Relaxed point defects in HgSe31Mg30Zn (Pm)

Each is one defect in a periodic cell, named by the atoms that it adds and removes. Nearby atoms may have rearranged, and its site needn't be the most stable one. Unless it was free, the lattice is the bulk crystal's, which may come from another functional.

Hg in place of one Mg atom (Hg2Mg29Se31Zn, charge -1, atomic moments summing to 0.7 μB), relaxed in r2SCAN+rVV10:
63
Lattice="-0.0052 0 10.8782 10.9105 0 -0.0052 0 10.9115 0" pbc="T T T"
Hg 10.851 10.886 1.585
Se 2.773 10.908 2.546
Mg 2.691 2.7 2.693
Se 5.44 2.747 2.666
Mg 8.191 2.695 2.704
Se 10.901 2.806 2.656
Se 8.148 5.449 2.667
Mg 10.898 5.444 2.694
Se 2.742 5.45 2.67
Mg 5.443 5.452 2.694
Se 10.897 8.072 2.676
Mg 2.687 8.201 2.693
Se 5.438 8.158 2.666
Mg 8.191 8.204 2.706
Mg 5.421 10.907 2.689
Se 8.043 10.906 2.7
Se 0.022 10.91 5.279
Mg 2.607 -0.001 5.429
Se 5.391 -0.001 5.404
Mg -0.003 2.6 5.421
Se 2.734 2.727 5.403
Mg 5.448 2.709 5.404
Se 8.164 2.735 5.405
Se 10.907 5.45 5.413
Mg 2.704 5.453 5.404
Se 5.449 5.455 5.404
Mg 8.197 5.454 5.405
Se 2.733 8.182 5.402
Mg 5.448 8.2 5.404
Se 8.161 8.172 5.406
Mg 10.905 8.308 5.41
Mg 8.328 10.909 5.41
Mg 5.47 0.005 8.104
Se 8.123 -0.001 8.123
Mg 2.696 2.705 8.115
Mg 8.212 2.698 8.11
Se -0.002 2.796 8.142
Se 5.453 2.75 8.139
Mg -0.002 5.459 8.115
Se 2.744 5.459 8.138
Mg 5.453 5.458 8.11
Se 8.161 5.458 8.143
Se -0.004 8.136 8.148
Mg 2.697 8.211 8.115
Se 5.449 8.167 8.142
Mg 8.207 8.216 8.111
Se 2.799 0.003 8.227
Hg 0.056 0.008 9.485
Zn 3.006 0 10.831
Se 5.496 0 10.823
Se 2.698 2.672 10.841
Mg 5.453 2.73 10.841
Se 8.221 2.688 10.846
Mg 0.01 2.85 10.837
Se 0.004 5.454 10.835
Mg 2.733 5.455 10.842
Se 5.455 5.457 10.839
Mg 8.185 5.455 10.845
Se 2.688 8.243 10.843
Mg 5.451 8.182 10.845
Se 8.219 8.219 10.849
Mg 0.003 8.058 10.861
Mg 8.128 10.909 10.851

Hg in place of one Mg atom (Hg2Mg29Se31Zn, charge -3, atomic moments summing to 0.5 μB), relaxed in r2SCAN+rVV10:
63
Lattice="-0.0052 0 10.8782 10.9105 0 -0.0052 0 10.9115 0" pbc="T T T"
Mg 0.009 8.115 0.048
Se 8.204 8.199 0.005
Mg 8.107 10.896 0.038
Hg 10.788 10.76 1.468
Mg 2.688 2.669 2.685
Mg 8.204 2.666 2.717
Se 5.448 2.757 2.683
Se 10.899 2.778 2.665
Se 2.751 5.439 2.701
Mg 5.44 5.442 2.711
Se 8.138 5.439 2.699
Mg 10.905 5.393 2.721
Se 5.444 8.13 2.698
Mg 2.678 8.217 2.704
Mg 8.216 8.218 2.739
Mg 5.377 10.899 2.717
Se 10.902 7.98 2.764
Se 2.779 10.905 2.759
Se 7.965 10.9 2.757
Mg 0.003 2.602 5.407
Mg 5.448 2.694 5.418
Se 2.745 2.765 5.399
Se 8.162 2.752 5.421
Se -0.004 5.456 5.424
Mg 2.707 5.453 5.417
Se 5.47 5.453 5.422
Mg 8.21 5.452 5.431
Se 2.747 8.143 5.418
Mg 5.452 8.212 5.43
Se 8.165 8.154 5.442
Mg 0.004 8.301 5.44
Mg 2.596 10.91 5.393
Se 5.516 10.909 5.411
Mg 8.28 10.908 5.437
Se 10.876 10.907 5.435
Se 2.938 0.006 7.995
Mg 5.49 0.008 8.119
Mg 2.694 2.68 8.118
Mg 8.239 2.694 8.126
Se 0.004 2.95 8.079
Mg 0.014 5.517 8.127
Se 2.766 5.472 8.132
Mg 5.46 5.466 8.135
Mg 8.227 8.237 8.147
Mg 2.709 8.255 8.134
Se 8.072 0.007 8.192
Se 5.473 2.777 8.15
Se 8.155 5.47 8.163
Se 0.005 8.116 8.186
Se 5.475 8.148 8.165
Hg 0.215 0.146 9.349
Zn 2.731 0.001 10.791
Mg 0.026 2.773 10.791
Se 2.713 2.783 10.844
Mg 5.431 2.707 10.852
Se 8.214 2.684 10.861
Mg 8.192 5.448 10.873
Se 10.884 5.448 10.861
Mg 2.725 5.457 10.852
Se 5.491 5.455 10.863
Se 2.694 8.134 10.858
Mg 5.427 8.196 10.874
Se 5.415 10.905 10.86

Hg in place of one Mg atom (Hg2Mg29Se31Zn, charge +1, atomic moments summing to 0.7 μB), loosely relaxed in r2SCAN+rVV10:
63
Lattice="-0.0052 0 10.8782 10.9105 0 -0.0052 0 10.9115 0" pbc="T T T"
Se 2.69 2.611 0.018
Mg 5.463 2.733 0.024
Se 8.229 2.692 0.01
Mg 0.006 2.859 0.038
Mg 2.741 5.473 0.029
Se 5.443 5.452 0.003
Mg 8.184 5.453 0.027
Mg 10.903 8.064 0.027
Mg 5.453 8.178 0.023
Se 8.212 8.208 0.007
Se 2.68 8.298 0.011
Zn 2.997 0 0.091
Mg 8.131 10.905 0.054
Hg 0.071 0.013 1.002
Se 5.448 2.739 2.72
Mg 8.204 2.688 2.745
Se 10.905 2.759 2.702
Mg 5.449 5.45 2.744
Mg 10.908 5.441 2.737
Se 2.735 5.457 2.717
Se 8.166 5.45 2.725
Se 10.893 8.14 2.705
Mg 2.687 8.21 2.746
Se 5.439 8.164 2.72
Mg 8.195 8.205 2.741
Se 2.765 10.906 2.67
Mg 5.443 10.909 2.738
Se 8.103 10.897 2.715
Mg 2.695 2.698 2.755
Se 0.006 10.91 5.284
Mg 2.711 0.006 5.39
Mg -0.002 2.714 5.386
Mg 5.452 2.727 5.442
Mg 8.179 5.447 5.449
Mg 5.444 8.177 5.443
Mg 10.895 8.188 5.398
Mg 8.186 10.906 5.392
Se 2.72 2.72 5.473
Se 8.186 2.71 5.471
Se -0.001 5.45 5.471
Mg 2.722 5.454 5.453
Se 5.447 5.453 5.461
Se 2.708 8.197 5.476
Se 8.177 8.189 5.47
Se 5.433 10.908 5.476
Hg -0.004 10.891 8.017
Mg 10.903 5.446 8.144
Mg 5.452 10.905 8.131
Mg 2.733 2.745 8.18
Se 5.451 2.715 8.186
Mg 8.173 2.74 8.175
Se 0.006 2.772 8.212
Se 8.169 5.448 8.189
Se 2.73 5.458 8.205
Mg 5.45 5.455 8.158
Se 10.891 8.124 8.211
Mg 2.719 8.175 8.183
Se 5.438 8.191 8.187
Mg 8.157 8.158 8.178
Se 8.176 10.905 8.226
Se 2.719 0.014 8.278
Se 5.477 0.002 10.828
Se 0.018 5.457 10.867

Hg in place of one Zn atom (Hg2Mg30Se31, charge -2), relaxed in r2SCAN+rVV10:
63
Lattice="-0.0052 0 10.8782 10.9105 0 -0.0052 0 10.9115 0" pbc="T T T"
Mg 5.47 2.697 0.012
Se 8.275 2.686 0.017
Mg 0.122 2.788 0.015
Mg 8.214 5.451 0.033
Mg 5.442 8.231 0.021
Se 8.22 8.188 0.03
Mg 0.044 8.097 0.085
Mg 7.981 10.896 0.095
Hg 10.47 10.731 1.48
Se 2.738 0.002 2.701
Mg 2.733 2.678 2.667
Se 0.012 2.774 2.698
Se 5.478 2.772 2.721
Mg 0.023 5.399 2.734
Se 8.179 5.44 2.737
Se 2.764 5.458 2.723
Mg 5.457 5.45 2.718
Se 5.459 8.135 2.726
Mg 2.707 8.238 2.686
Mg 5.302 10.909 2.662
Mg 8.214 2.674 2.751
Se 0.009 8.002 2.773
Mg 8.209 8.214 2.761
Se 7.867 10.907 2.837
Mg 2.691 0.008 5.261
Mg 0.052 2.674 5.396
Mg 5.484 2.706 5.43
Se 2.764 2.784 5.407
Mg 2.756 5.466 5.405
Mg 8.218 5.453 5.45
Se 2.761 8.142 5.422
Mg 0.041 8.221 5.425
Mg 5.479 8.209 5.438
Mg 8.221 10.91 5.449
Se 10.873 10.904 5.366
Se 5.529 0.002 5.471
Se 8.226 2.743 5.477
Se 0.019 5.442 5.494
Se 5.506 5.458 5.457
Se 8.218 8.165 5.482
Se 2.881 0.008 7.818
Mg 0.145 0.021 7.944
Se 2.775 5.475 8.117
Mg 5.497 0.006 8.158
Se 0.067 2.723 8.175
Mg 2.807 2.698 8.152
Mg 8.255 2.72 8.184
Se 5.537 2.751 8.16
Mg 0.066 5.46 8.159
Mg 5.496 5.462 8.161
Se 8.237 5.456 8.181
Se 0.048 8.231 8.228
Mg 2.794 8.244 8.151
Se 5.528 8.171 8.169
Mg 8.241 8.194 8.192
Se 8.305 0 8.253
Hg 1.58 0.171 10.432
Se 5.412 0.007 10.809
Se 10.898 5.448 10.835
Se 2.811 2.926 10.856
Mg 2.77 5.518 10.866
Se 5.54 5.472 10.865
Se 2.731 8.134 10.853

Hg in place of one Se atom (Hg2Mg30Se30Zn, charge +2), relaxed in r2SCAN+rVV10:
63
Lattice="-0.0052 0 10.8782 10.9105 0 -0.0052 0 10.9115 0" pbc="T T T"
Mg 5.453 2.741 0.007
Se 5.447 5.448 0.006
Mg 2.743 5.453 0.006
Mg 8.163 5.454 0.008
Se 8.221 8.205 0
Mg 8.075 10.895 0.017
Se 2.649 2.652 0.056
Se 8.263 2.683 0.052
Se 0.005 5.372 0.059
Hg 0.162 10.786 0.605
Se 2.739 0.052 2.611
Se 10.907 8.301 2.64
Mg 5.467 0.02 2.718
Se 8.151 0.06 2.686
Mg 2.884 2.746 2.732
Mg 8.025 2.739 2.74
Se 5.451 2.78 2.719
Se 2.656 5.419 2.71
Se 8.244 5.418 2.716
Mg 5.454 5.497 2.734
Mg 10.904 5.736 2.738
Mg 2.693 8.237 2.72
Se 5.447 8.187 2.702
Mg 8.211 8.254 2.722
Hg 0.005 1.83 2.847
Mg 2.695 0.004 5.391
Se 5.428 0.033 5.45
Mg 8.207 0.005 5.394
Se 0.01 0.076 5.37
Se 2.674 2.732 5.417
Se 8.223 2.737 5.425
Se -0.003 5.436 5.409
Mg 2.726 5.479 5.443
Se 5.446 5.466 5.439
Mg 8.171 5.479 5.443
Se 2.703 8.21 5.433
Mg 5.451 8.205 5.43
Se 8.194 8.205 5.43
Mg 10.9 8.264 5.363
Mg 5.451 2.75 5.458
Mg 10.9 2.766 5.676
Mg 0 -0.001 7.957
Mg 5.453 0.007 8.131
Mg 5.445 5.481 8.149
Mg 10.902 5.478 8.138
Mg 8.17 8.197 8.148
Se 8.239 0.018 8.21
Mg 2.724 2.737 8.179
Se 5.443 2.738 8.18
Mg 8.162 2.737 8.17
Se 10.899 2.698 8.243
Se 2.7 5.454 8.179
Se 8.193 5.455 8.176
Mg 2.718 8.198 8.153
Se 5.443 8.203 8.163
Se 10.901 8.218 8.187
Se 2.661 0.025 8.285
Se 5.467 0.021 10.838
Mg -0.004 2.814 10.819
Mg 10.893 7.927 10.847
Mg 5.45 8.176 10.874
Se 2.677 8.253 10.875
Zn 3.01 10.908 10.86

Hg in place of one Se atom (Hg2Mg30Se30Zn, charge -2), relaxed in r2SCAN+rVV10:
63
Lattice="-0.0052 0 10.8782 10.9105 0 -0.0052 0 10.9115 0" pbc="T T T"
Se 5.401 0.011 0
Mg 5.465 2.74 0.022
Se 2.814 2.924 0.03
Mg 8.16 5.442 0.038
Mg 2.767 5.501 0.028
Se 5.496 5.483 0.027
Se 2.725 8.075 -0.001
Se 8.111 8.128 0.021
Mg 5.407 8.206 0.019
Se 8.152 2.747 0.05
Se 10.868 5.42 0.059
Mg 8.202 10.866 0.08
Hg 0.06 0.038 0.232
Hg 10.886 1.944 2.496
Mg 5.431 0.027 2.738
Mg 2.862 2.713 2.735
Mg 5.439 5.489 2.744
Se 5.441 8.17 2.744
Se 10.899 8.211 2.695
Mg 2.659 8.301 2.684
Mg 8.23 8.276 2.727
Se 2.767 0.068 2.824
Se 8.106 0.056 2.76
Mg 8.097 2.739 2.804
Se 5.474 2.794 2.759
Se 2.679 5.409 2.775
Se 8.212 5.431 2.763
Mg 10.905 5.617 2.773
Mg 10.898 2.671 5.299
Mg 2.679 0.002 5.4
Se 10.888 5.407 5.444
Se 2.726 8.14 5.426
Mg -0.002 8.231 5.379
Mg 5.438 8.206 5.446
Mg 8.223 10.906 5.437
Se 5.518 0.002 5.473
Mg 5.444 2.708 5.478
Se 8.157 2.739 5.503
Se 2.734 2.765 5.456
Mg 8.18 5.45 5.475
Mg 2.715 5.456 5.461
Se 5.463 5.457 5.466
Se 8.172 8.159 5.45
Se 10.87 10.892 5.528
Se 2.794 10.89 8.005
Se 10.9 8.079 8.127
Se 0.013 2.66 8.178
Mg 2.744 2.677 8.199
Se 5.467 2.733 8.182
Mg 8.193 2.687 8.212
Mg 0.016 5.395 8.168
Se 2.725 5.439 8.15
Mg 5.45 5.443 8.191
Se 8.196 5.427 8.185
Mg 2.721 8.196 8.178
Se 5.46 8.151 8.16
Mg 8.184 8.177 8.183
Mg 0.069 10.786 8.18
Mg 5.458 10.891 8.178
Se 8.181 10.89 8.212
Zn 2.616 0.105 10.809
Mg 0.101 2.803 10.756
Mg 10.858 8.203 10.838

Hg in place of one Se atom (Hg2Mg30Se30Zn, charge -4), loosely relaxed in r2SCAN+rVV10:
63
Lattice="-0.0052 0 10.8782 10.9105 0 -0.0052 0 10.9115 0" pbc="T T T"
Mg 5.557 2.745 0.006
Se 8.158 2.745 0.015
Mg 8.23 5.424 0.045
Se 5.549 5.515 -0.003
Se 8.115 8.111 0.013
Mg 5.418 8.226 0.029
Mg 10.865 8.346 0.02
Mg 8.107 10.851 0.16
Hg 10.796 0.204 0.47
Hg 10.827 2.326 2.517
Mg 2.665 2.829 2.562
Mg 0.146 5.245 2.737
Mg 5.512 5.446 2.725
Se 2.855 5.551 2.728
Se 10.901 8.004 2.731
Se 5.426 8.125 2.741
Mg 8.23 8.162 2.734
Mg 2.646 8.292 2.67
Mg 5.298 10.889 2.733
Se 2.685 0.053 2.793
Se 5.452 2.755 2.753
Se 8.225 5.373 2.759
Se 7.868 10.766 2.808
Mg 8.16 2.48 2.851
Mg 10.807 2.656 5.236
Mg 2.624 0.041 5.372
Se 2.716 2.791 5.422
Mg 2.734 5.48 5.408
Se 2.727 8.17 5.438
Mg 5.44 8.211 5.426
Mg 10.903 8.237 5.378
Mg 8.209 10.891 5.435
Mg 5.417 2.705 5.453
Se 0.005 5.423 5.49
Mg 8.213 5.422 5.455
Se 5.484 5.466 5.468
Se 8.169 8.137 5.475
Se 5.469 10.905 5.499
Se 8.101 2.721 5.58
Se 10.849 10.884 5.611
Se 2.812 0.009 7.991
Mg 2.775 2.725 8.104
Se 5.492 2.742 8.142
Se 2.766 5.489 8.11
Mg 5.46 0.001 8.187
Se 0.044 2.698 8.224
Mg 8.216 2.678 8.238
Mg 0.039 5.436 8.16
Mg 5.484 5.443 8.18
Se 8.206 5.444 8.175
Se 0.004 8.139 8.156
Mg 2.728 8.229 8.156
Se 5.471 8.162 8.153
Mg 8.205 8.173 8.191
Se 8.169 10.877 8.237
Mg 0.086 10.842 8.32
Zn 2.398 0.247 10.718
Se 2.995 2.983 10.746
Mg 0.381 2.92 10.83
Se 0.015 5.531 10.828
Se 2.731 8.158 10.841
Se 5.386 0.011 10.858
Mg 2.802 5.571 10.874

Hg in place of one Se atom (Hg2Mg30Se30Zn, charge +1, atomic moments summing to 0.4 μB), relaxed in r2SCAN+rVV10:
63
Lattice="-0.0052 0 10.8782 10.9105 0 -0.0052 0 10.9115 0" pbc="T T T"
Se 2.697 2.684 0.038
Mg 5.45 2.743 0.004
Se 8.215 2.709 0.037
Mg 2.745 5.448 0.013
Se 5.454 5.448 0.011
Mg 8.168 5.458 0.013
Se 2.732 8.207 0.009
Mg 5.459 8.167 0.004
Se 8.192 8.191 0.006
Zn 2.993 10.885 0.005
Mg 8.08 10.894 0.014
Se 0.004 5.411 0.057
Hg 0.101 10.888 0.525
Se 2.742 0.058 2.602
Mg 5.465 0.02 2.717
Se 8.152 0.072 2.685
Hg 10.903 2.001 2.719
Mg 2.877 2.744 2.74
Se 5.45 2.78 2.724
Se 2.667 5.415 2.729
Se 8.233 5.424 2.728
Mg 5.453 5.495 2.737
Mg 2.682 8.242 2.721
Se 5.452 8.184 2.714
Se -0.001 8.274 2.681
Mg 8.227 8.263 2.726
Mg 8.031 2.749 2.757
Mg 10.905 5.704 2.755
Se 0.012 0.032 5.405
Mg 8.226 0.005 5.387
Se 2.711 2.715 5.44
Se 10.906 5.437 5.425
Se 5.446 5.464 5.446
Se 2.721 8.204 5.44
Mg 5.454 8.2 5.435
Se 8.182 8.201 5.437
Mg 10.905 8.249 5.376
Mg 2.678 10.908 5.382
Se 5.426 0.019 5.451
Mg 5.447 2.74 5.467
Se 8.178 2.734 5.45
Mg 10.895 2.735 5.532
Mg 2.721 5.464 5.452
Mg 8.176 5.472 5.451
Mg 0.001 10.875 7.995
Mg 5.451 0 8.133
Mg 10.903 5.461 8.146
Se 8.228 0.007 8.207
Mg 2.724 2.724 8.184
Se 5.444 2.73 8.18
Mg 8.165 2.731 8.173
Se 10.901 2.692 8.198
Se 2.709 5.447 8.177
Mg 5.446 5.469 8.16
Se 8.186 5.453 8.177
Mg 2.719 8.186 8.167
Se 5.448 8.193 8.164
Mg 8.178 8.19 8.158
Se 10.904 8.179 8.17
Se 2.67 0.004 8.309
Se 5.464 0.014 10.84
Mg -0.002 2.822 10.794
Mg 0.001 8.063 10.863

Hg in place of one Se atom (Hg2Mg30Se30Zn, charge -1, atomic moments summing to 0.5 μB), relaxed in r2SCAN+rVV10:
63
Lattice="-0.0052 0 10.8782 10.9105 0 -0.0052 0 10.9115 0" pbc="T T T"
Se 5.39 0.003 -0.003
Mg 5.446 2.748 0.016
Se 8.146 2.74 0.041
Se 2.77 2.805 0.03
Mg 2.756 5.456 0.027
Se 5.481 5.466 0.024
Mg 8.163 5.459 0.032
Se 2.747 8.098 0.006
Mg 5.434 8.177 0.018
Se 8.148 8.169 0.014
Se 10.886 5.431 0.054
Mg 8.135 10.896 0.053
Hg 0.11 0.066 0.282
Hg 10.895 1.987 2.521
Mg 5.445 0.024 2.745
Se 8.128 0.063 2.723
Se 5.465 2.785 2.749
Mg 5.447 5.489 2.746
Se -0.002 8.227 2.69
Se 5.452 8.175 2.736
Mg 2.671 8.275 2.704
Mg 8.237 8.272 2.727
Se 2.766 0.062 2.766
Mg 2.861 2.721 2.75
Mg 8.084 2.745 2.797
Se 2.682 5.408 2.761
Se 8.215 5.433 2.751
Mg 10.907 5.633 2.771
Mg 10.893 2.687 5.32
Se 10.896 5.421 5.44
Mg -0.001 8.235 5.376
Se 2.73 8.16 5.437
Mg 5.446 8.198 5.444
Se 8.174 8.175 5.446
Mg 2.669 10.907 5.42
Mg 8.226 10.909 5.416
Se 5.483 0.002 5.474
Se 2.734 2.738 5.462
Mg 5.442 2.716 5.478
Se 8.151 2.732 5.49
Mg 2.715 5.451 5.463
Se 5.456 5.457 5.463
Mg 8.181 5.455 5.469
Se 10.885 10.897 5.504
Se 10.904 8.095 8.135
Mg 0.024 10.796 8.135
Se 2.746 10.888 8.138
Se -0.002 2.67 8.172
Mg 2.73 2.689 8.193
Se 5.454 2.724 8.185
Mg 8.18 2.7 8.194
Mg 0.006 5.409 8.159
Se 2.721 5.431 8.168
Mg 5.451 5.443 8.182
Se 8.189 5.433 8.186
Mg 2.722 8.177 8.177
Se 5.459 8.16 8.166
Mg 8.186 8.173 8.173
Mg 5.449 10.892 8.163
Se 8.188 10.894 8.224
Mg 0.018 2.833 10.756
Mg -0.004 8.192 10.839
Zn 2.78 0.009 10.874

Hg in place of one Se atom (Hg2Mg30Se30Zn, charge -3, atomic moments summing to 0.4 μB), relaxed in r2SCAN+rVV10:
63
Lattice="-0.0052 0 10.8782 10.9105 0 -0.0052 0 10.9115 0" pbc="T T T"
Mg 5.53 2.738 0.001
Se 8.152 2.743 0.021
Mg 8.202 5.425 0.047
Se 0 5.456 0.022
Mg 2.79 5.545 0.007
Se 5.528 5.503 0.01
Se 8.112 8.11 0.021
Mg 5.411 8.218 0.027
Mg 10.859 8.287 0.027
Mg 8.115 10.849 0.135
Hg 10.833 0.141 0.398
Hg 10.864 2.289 2.517
Mg 2.762 2.756 2.62
Se 2.774 5.489 2.744
Mg 5.472 5.466 2.734
Se 5.429 8.139 2.745
Se 10.895 8.062 2.733
Mg 8.225 8.214 2.736
Mg 2.65 8.283 2.675
Mg 5.35 10.897 2.726
Se 2.718 0.045 2.772
Mg 8.118 2.601 2.817
Se 5.454 2.774 2.753
Mg 0.062 5.383 2.792
Se 8.214 5.389 2.766
Se 7.951 10.846 2.793
Mg 10.86 2.696 5.299
Mg 2.646 0.03 5.354
Se 2.73 2.786 5.427
Mg 2.729 5.477 5.425
Se 2.724 8.165 5.435
Mg 5.438 8.211 5.438
Mg 10.903 8.245 5.385
Mg 8.212 10.901 5.431
Mg 5.435 2.709 5.461
Se 8.135 2.733 5.539
Se -0.003 5.437 5.503
Mg 8.199 5.439 5.468
Se 5.477 5.463 5.469
Se 8.171 8.153 5.472
Se 5.487 10.91 5.488
Se 10.86 10.906 5.544
Se 2.811 0.004 7.975
Mg 2.782 2.716 8.122
Se 5.495 2.744 8.15
Se 2.75 5.475 8.124
Se 0.039 2.69 8.187
Mg 8.211 2.685 8.224
Mg 0.033 5.436 8.188
Mg 5.477 5.45 8.186
Se 8.211 5.437 8.184
Se 0.005 8.14 8.172
Mg 2.735 8.222 8.164
Se 5.473 8.163 8.158
Mg 8.202 8.175 8.194
Mg 0.094 10.841 8.228
Mg 5.468 10.907 8.18
Se 8.196 10.884 8.233
Zn 2.431 0.208 10.684
Mg 0.306 2.844 10.771
Se 2.94 2.959 10.791
Se 5.383 0.007 10.854
Se 2.719 8.131 10.855

Zn in place of one Mg atom (HgMg29Se31Zn2, charge -2), relaxed in r2SCAN+rVV10:
63
Lattice="-0.0052 0 10.8782 10.9105 0 -0.0052 0 10.9115 0" pbc="T T T"
Mg 5.417 2.637 0.019
Se 8.248 2.681 0.029
Se 5.46 5.409 0.02
Mg 8.17 5.434 0.046
Se 10.887 5.453 0.013
Se 2.7 8.167 0.006
Mg 5.401 8.22 0.041
Se 8.211 8.161 0.049
Se 5.466 10.893 0.029
Mg 0.031 8.086 0.081
Mg 8.03 10.868 0.144
Hg 10.852 10.8 1.256
Mg 2.699 2.606 2.694
Se 5.465 2.733 2.724
Se 10.907 2.751 2.718
Se 2.756 5.405 2.704
Mg 5.452 5.427 2.743
Se 8.168 5.424 2.749
Se 5.468 8.119 2.746
Mg 2.705 8.241 2.702
Mg 5.395 10.881 2.73
Mg 8.213 2.664 2.761
Mg 0.017 5.417 2.754
Se 0.004 8.052 2.794
Mg 8.226 8.192 2.776
Se 2.766 10.886 2.817
Se 8.076 10.884 2.804
Mg 0.033 2.693 5.421
Se 2.765 2.767 5.432
Mg 2.742 5.449 5.425
Mg 2.708 10.9 5.397
Mg 8.244 10.895 5.447
Mg 5.474 2.69 5.45
Se 8.201 2.726 5.481
Se 5.489 5.44 5.466
Mg 8.211 5.444 5.465
Se 0.012 5.461 5.464
Se 2.761 8.126 5.463
Mg 0.038 8.224 5.461
Mg 5.474 8.191 5.468
Se 8.21 8.161 5.5
Se 5.561 10.897 5.482
Se -0.002 0.005 5.647
Se 3.03 0 8.002
Zn 10.752 0.06 8.114
Mg 2.78 2.726 8.11
Se 0.026 2.896 8.13
Mg 8.241 2.741 8.186
Se 5.517 2.754 8.189
Mg 0.036 5.51 8.163
Se 2.776 5.464 8.164
Mg 5.486 5.453 8.183
Se 8.193 5.454 8.198
Se 5.518 8.143 8.199
Se 0.023 8.15 8.243
Mg 2.759 8.245 8.198
Mg 8.233 8.169 8.212
Mg 5.554 10.905 8.235
Se 8.219 10.909 8.298
Zn 1.409 0.416 9.887
Se 2.66 2.644 10.835
Mg 10.902 2.842 10.865
Mg 2.706 5.479 10.87

Zn in place of one Mg atom (HgMg29Se31Zn2, charge -4), loosely relaxed in r2SCAN+rVV10:
63
Lattice="-0.0052 0 10.8782 10.9105 0 -0.0052 0 10.9115 0" pbc="T T T"
Zn 2.644 0.041 0.045
Mg 2.763 5.433 0.02
Se 5.508 5.383 0.01
Mg 8.178 5.368 0.015
Se 10.867 5.424 -0.006
Se 2.758 7.993 0.015
Se 8.048 8.044 0.02
Mg 5.389 8.144 0.034
Mg 8.252 10.754 0.042
Se 5.427 10.879 0.022
Mg 10.814 8.072 0.187
Mg 2.676 2.641 2.686
Mg 8.235 2.635 2.693
Se 5.469 2.749 2.714
Se 10.907 2.755 2.655
Mg 0.013 5.425 2.744
Mg 5.45 5.439 2.729
Se 8.156 5.423 2.739
Mg 8.222 8.221 2.734
Mg 2.64 8.283 2.696
Mg 5.443 10.892 2.749
Se 8.098 10.881 2.739
Se 2.76 5.435 2.763
Se 5.444 8.126 2.758
Se 10.888 8.056 2.821
Se 2.817 0.007 2.892
Mg 0.02 2.705 5.344
Mg 2.707 0.012 5.45
Mg 5.458 2.701 5.42
Se 8.181 2.747 5.424
Se 2.752 2.787 5.433
Mg 2.719 5.472 5.444
Mg 8.209 5.452 5.443
Se 10.904 5.491 5.443
Mg 8.241 10.902 5.43
Se 5.552 0 5.453
Se 5.479 5.45 5.451
Se 2.737 8.157 5.466
Mg 5.443 8.206 5.457
Se 8.172 8.162 5.469
Mg 0.005 8.276 5.47
Se 10.879 0.055 5.655
Se 2.857 0.036 8.038
Se 10.899 3.035 8.036
Mg 8.206 2.71 8.144
Se 5.457 2.777 8.146
Se 2.753 5.49 8.137
Mg 5.439 0.012 8.173
Se 8.041 0.013 8.188
Zn 0.041 0.372 8.231
Mg 2.698 2.724 8.154
Mg 5.443 5.477 8.175
Se 8.146 5.471 8.156
Mg 0.005 5.619 8.157
Se 5.441 8.157 8.165
Mg 8.189 8.236 8.197
Se 10.888 8.226 8.225
Mg 2.682 8.276 8.217
Mg 0.069 2.65 10.71
Hg 0.091 10.7 10.814
Mg 5.449 2.662 10.871
Se 8.204 2.657 10.853
Se 2.76 2.856 10.854

Zn in place of one Mg atom (HgMg29Se31Zn2, charge -1, atomic moments summing to 0.6 μB), loosely relaxed in r2SCAN+rVV10:
63
Lattice="-0.0052 0 10.8782 10.9105 0 -0.0052 0 10.9115 0" pbc="T T T"
Mg 5.428 2.641 0.032
Se 8.238 2.683 0.032
Se 5.453 5.411 0.017
Mg 8.159 5.445 0.043
Mg 2.715 5.509 0.005
Se 2.701 8.183 0.002
Mg 5.4 8.221 0.041
Se 8.228 8.186 0.037
Se 5.429 10.896 0.011
Mg 10.884 2.902 0.059
Mg 0.038 8.076 0.061
Mg 7.981 10.882 0.101
Hg 0.039 10.859 1.262
Mg 2.715 2.615 2.72
Se 5.472 2.727 2.736
Se 0.003 2.761 2.734
Se 2.752 5.408 2.708
Mg 5.461 5.43 2.746
Se 8.182 5.432 2.745
Se 5.477 8.13 2.746
Mg 2.722 8.242 2.704
Mg 5.411 10.884 2.712
Mg 8.215 2.676 2.764
Mg 0.022 5.44 2.756
Se 0.011 8.101 2.757
Mg 8.224 8.191 2.763
Se 2.773 10.89 2.802
Se 8.138 10.891 2.756
Mg 0.029 2.684 5.436
Mg 2.743 5.448 5.426
Mg 0.033 8.221 5.438
Mg 2.687 10.9 5.373
Mg 8.225 10.894 5.43
Se 10.899 -0.001 5.547
Mg 5.472 2.693 5.457
Se 8.207 2.718 5.488
Se 2.752 2.757 5.451
Se 0.01 5.448 5.493
Se 5.483 5.437 5.475
Mg 8.201 5.443 5.46
Se 2.751 8.133 5.468
Mg 5.47 8.183 5.466
Se 8.21 8.165 5.49
Se 5.525 10.895 5.499
Se 2.912 10.901 8.05
Zn 10.792 10.9 7.993
Mg 2.79 2.75 8.119
Se 0.036 2.738 8.217
Se 5.502 2.734 8.194
Mg 8.224 2.716 8.193
Mg 5.485 5.443 8.185
Se 8.216 5.438 8.198
Mg 0.031 5.47 8.173
Se 2.75 5.452 8.173
Se 5.505 8.145 8.2
Se 0.027 8.216 8.242
Mg 2.763 8.2 8.197
Mg 8.219 8.165 8.201
Mg 5.52 10.895 8.237
Se 8.246 10.9 8.287
Zn 1.509 0.445 9.996
Se 2.649 2.635 10.849
Se 10.884 5.468 10.872
